Relaxed surfaces of TeSe3Cd4 (I-42m)

Miller indices refer to the conventional cell with roughly a = 6.2 Å, c = 12.4 Å. A slab's termination, or an adsorbate's site, needn't be the most stable one. Unless it was free, the lattice is the bulk crystal's, which may come from another functional.

A (110) slab (12 Cd, 9 Se and 3 Te atoms), relaxed in r2SCAN+rVV10 with the first 8 atoms held:
24
Lattice="7.5936 0 0 -2.5188 7.1637 0 0 0 25.45" pbc="T T F"
Se 0 0 11.58
Cd -0.097 2.641 11.58
Te 2.537 3.582 11.58
Cd 2.552 6.379 11.58
Cd -1.209 6.236 13.678
Se 3.797 0 13.774
Se -1.259 3.582 13.774
Cd 3.847 2.654 13.87
Te -2.416 7.091 6.897
Se 2.593 3.543 7.013
Cd 0.35 2.526 7.778
Cd 2.808 5.996 7.778
Cd 3.792 2.693 9.182
Cd -1.309 6.306 9.345
Se 3.739 0.039 9.441
Se 6.279 3.623 9.441
Te 7.557 0.026 15.934
Cd -0.03 2.83 16.036
Se 2.519 3.595 15.974
Cd 2.396 6.253 16.036
Cd 4.167 2.427 17.625
Cd -0.852 5.983 17.726
Se -1.165 3.493 18.315
Se 1.394 7.104 18.315

A (102) slab (20 Cd, 15 Se and 5 Te atoms), relaxed in r2SCAN+rVV10:
40
Lattice="6.2078 0 0 0 17.5421 0 0 0 23.3268" pbc="T T F"
Te 3.138 2.185 6.915
Se 3.154 6.532 7.138
Se 3.097 15.269 7.12
Se 3.175 11.027 7.153
Cd 2.058 8.783 7.747
Cd 1.799 4.432 7.801
Cd 1.878 17.443 7.804
Cd 1.864 13.127 7.883
Cd 4.523 2.162 9.349
Cd 4.574 15.334 9.29
Cd 4.478 6.463 9.408
Te 6.087 8.77 9.448
Se 6.07 17.531 9.444
Se 6.074 4.335 9.525
Cd 4.428 11.046 9.462
Se 6.069 13.143 9.531
Cd 1.366 0.065 11.616
Se 3.017 2.168 11.585
Cd 1.513 4.374 11.617
Se 3.034 6.558 11.663
Cd 1.513 8.742 11.71
Se 3.017 10.948 11.742
Cd 1.366 13.051 11.71
Te 3.026 15.329 11.663
Se 6.074 8.782 13.802
Se 6.069 17.515 13.796
Cd 4.428 2.07 13.865
Te 6.087 4.347 13.879
Cd 4.478 6.653 13.919
Se 6.07 13.128 13.883
Cd 4.523 10.954 13.978
Cd 4.574 15.324 14.036
Cd 1.864 17.532 15.444
Cd 1.799 8.684 15.525
Cd 1.878 13.215 15.523
Cd 2.058 4.333 15.58
Se 3.175 2.089 16.174
Se 3.154 6.584 16.189
Se 3.097 15.389 16.206
Te 3.138 10.931 16.411

A (001) slab (12 Cd, 9 Se and 3 Te atoms), relaxed in r2SCAN+rVV10 with the first 14 atoms held:
24
Lattice="6.2078 0 0 0 6.2078 0 0 0 32.9691" pbc="T T F"
Se 0 0 11.781
Te 3.104 3.104 11.781
Cd 1.484 1.484 13.386
Cd 4.724 4.724 13.386
Se 3.104 0 14.879
Se 0 3.104 14.879
Cd 4.588 1.62 16.372
Cd 1.62 4.588 16.372
Te 0 0 17.977
Se 3.104 3.104 17.977
Cd 1.62 1.62 19.583
Cd 4.588 4.588 19.583
Se 3.104 0 21.075
Se 0 3.104 21.075
Cd 1.616 1.616 8.511
Se 6.017 3.273 8.613
Se 3.273 6.017 8.613
Cd 4.714 1.479 10.152
Cd 1.479 4.714 10.152
Cd 4.681 1.519 22.589
Cd 1.519 4.681 22.589
Se 5.992 5.992 24.143
Te 3.367 3.367 24.336
Cd 1.515 1.515 24.35

A (103) slab (24 Cd, 18 Se and 6 Te atoms), relaxed in r2SCAN+rVV10 with the first 18 atoms held:
48
Lattice="11.6076 0 0 3.3199 11.9634 0 0 0 24.6972" pbc="T T F"
Se 9.935 0.464 10.629
Se 11.595 6.446 10.629
Cd 0.772 1.326 11.144
Cd 2.432 7.307 11.144
Se 4.132 5.296 11.489
Se 5.792 11.278 11.489
Cd 4.892 0.324 11.909
Cd 6.552 6.305 11.909
Te 8.275 4.146 12.349
Te 9.935 10.128 12.349
Cd 10.865 5.108 12.788
Cd 12.525 11.09 12.788
Se 12.419 2.996 13.208
Se 14.079 8.978 13.208
Cd 3.305 3.844 13.554
Cd 4.965 9.826 13.554
Se 4.956 1.846 14.068
Se 6.615 7.828 14.068
Se 6.486 11.24 7.06
Se 9.143 3.739 7.914
Se 10.709 9.754 7.917
Cd 8.728 11.398 8.105
Te 1.615 2.37 8.605
Cd 8.109 5.804 8.728
Te 3.265 8.443 8.712
Cd 12.955 10.353 9.031
Cd 11.452 4.363 9.077
Cd 5.495 10.064 9.055
Se 5.801 1.584 9.736
Cd 3.844 3.318 9.818
Se 7.31 7.832 9.861
Cd 8.266 2.431 10.081
Cd 9.925 8.51 10.07
Cd 7.413 2.655 14.613
Cd 9.106 8.741 14.63
Se 10.988 6.807 14.836
Cd 11.694 1.118 14.879
Se 9.107 0.674 14.962
Cd 5.66 5.953 15.639
Cd 13.669 7.829 15.634
Cd 7.483 11.891 15.649
Te 3.078 5.247 15.981
Cd 9.26 5.48 15.968
Te 4.884 11.172 16.084
Cd 11.636 10.608 16.604
Se 7.317 4.23 16.781
Se 9.087 10.217 16.778
Se 13.451 9.294 17.666
